Relaxed crystal structures

Pt3Sn (Pm-3m), relaxed in PBEsol:
{"group": "Pm-3m", "cell": {"a": 4.006}, "sites": [["Sn", "1a", 0, 0, 0], ["Pt", "3c", 0, 0.5, 0.5]]}

SnTe3 (P4/nmm), relaxed in r2SCAN:
{"group": "P4/nmm", "origin": 2, "cell": {"a": 4.413, "c": 13.343}, "sites": [["Sn", "2c", 0.25, 0.25, 0.1237], ["Te", "2c", 0.25, 0.25, 0.3622], ["Te", "2c", 0.25, 0.25, 0.6322], ["Te", "2c", 0.25, 0.25, 0.8944]]}

SnTe3 (P21), relaxed in r2SCAN:
{"group": "P2_1", "cell": {"a": 13.584, "b": 4.521, "c": 13.786, "beta": 109.36}, "sites": [["Sn", "2a", 0.0402, 0.0036, 0.3723], ["Sn", "2a", 0.2892, 0.5, 0.6204], ["Sn", "2a", 0.3776, 0.004, 0.3782], ["Te", "2a", 0.0483, 0.4562, 0.8747], ["Te", "2a", 0.1175, -0.036, 0.6015], ["Te", "2a", 0.1326, 0.4608, 0.1221], ["Te", "2a", 0.2049, 0.0611, 0.8623], ["Te", "2a", 0.2099, 0.4611, 0.3831], ["Te", "2a", 0.2966, 0.0544, 0.1287], ["Te", "2a", 0.3663, 0.4716, 0.8638], ["Te", "2a", 0.453, -0.0348, 0.6113], ["Te", "2a", 0.4525, 0.4579, 0.1226]]}

Pt3Sn (P63/mmc), relaxed in r2SCAN:
{"group": "P6_3/mmc", "cell": {"a": 5.688, "c": 9.325}, "sites": [["Sn", "2a", 0, 0, 0], ["Sn", "2c", "1/3", "2/3", 0.25], ["Pt", "6g", 0.5, 0, 0], ["Pt", "6h", 0.8301, 0.6602, 0.25]]}

Pt3Sn (P63/mmc), relaxed in r2SCAN:
{"group": "P6_3/mmc", "cell": {"a": 5.698, "c": 13.942}, "sites": [["Sn", "2b", 0, 0, 0.25], ["Sn", "4f", "1/3", "2/3", 0.0883], ["Pt", "6h", 0.5052, 0.0104, 0.25], ["Pt", "12k", 0.8335, 0.667, 0.0818]]}

Pt3Sn (P-6m2), relaxed in r2SCAN:
{"group": "P-6m2", "cell": {"a": 5.697, "c": 18.6}, "sites": [["Sn", "1a", 0, 0, 0], ["Sn", "2h", "1/3", "2/3", 0.123], ["Sn", "2g", 0, 0, 0.2478], ["Sn", "2i", "2/3", "1/3", 0.3783], ["Sn", "1d", "1/3", "2/3", 0.5], ["Pt", "3j", 0.5024, 0.4976, 0], ["Pt", "6n", 0.8311, 0.1689, 0.1261], ["Pt", "6n", 0.4997, 0.5003, 0.2508], ["Pt", "6n", 0.1669, 0.8331, 0.374], ["Pt", "3k", 0.8381, 0.1619, 0.5]]}

Pt3Sn (P-6m2), relaxed in PBEsol:
{"group": "P-6m2", "cell": {"a": 5.67, "c": 18.512}, "sites": [["Sn", "1a", 0, 0, 0], ["Sn", "2h", "1/3", "2/3", 0.1229], ["Sn", "2g", 0, 0, 0.2477], ["Sn", "2i", "2/3", "1/3", 0.3782], ["Sn", "1d", "1/3", "2/3", 0.5], ["Pt", "3j", 0.5028, 0.4972, 0], ["Pt", "6n", 0.8307, 0.1693, 0.126], ["Pt", "6n", 0.4996, 0.5004, 0.2508], ["Pt", "6n", 0.1669, 0.8331, 0.374], ["Pt", "3k", 0.8383, 0.1617, 0.5]]}

Pt3Sn (I4/mmm), relaxed in r2SCAN:
{"group": "I4/mmm", "cell": {"a": 4.098, "c": 7.802}, "sites": [["Sn", "2a", 0, 0, 0], ["Pt", "2b", 0, 0, 0.5], ["Pt", "4d", 0, 0.5, 0.25]]}
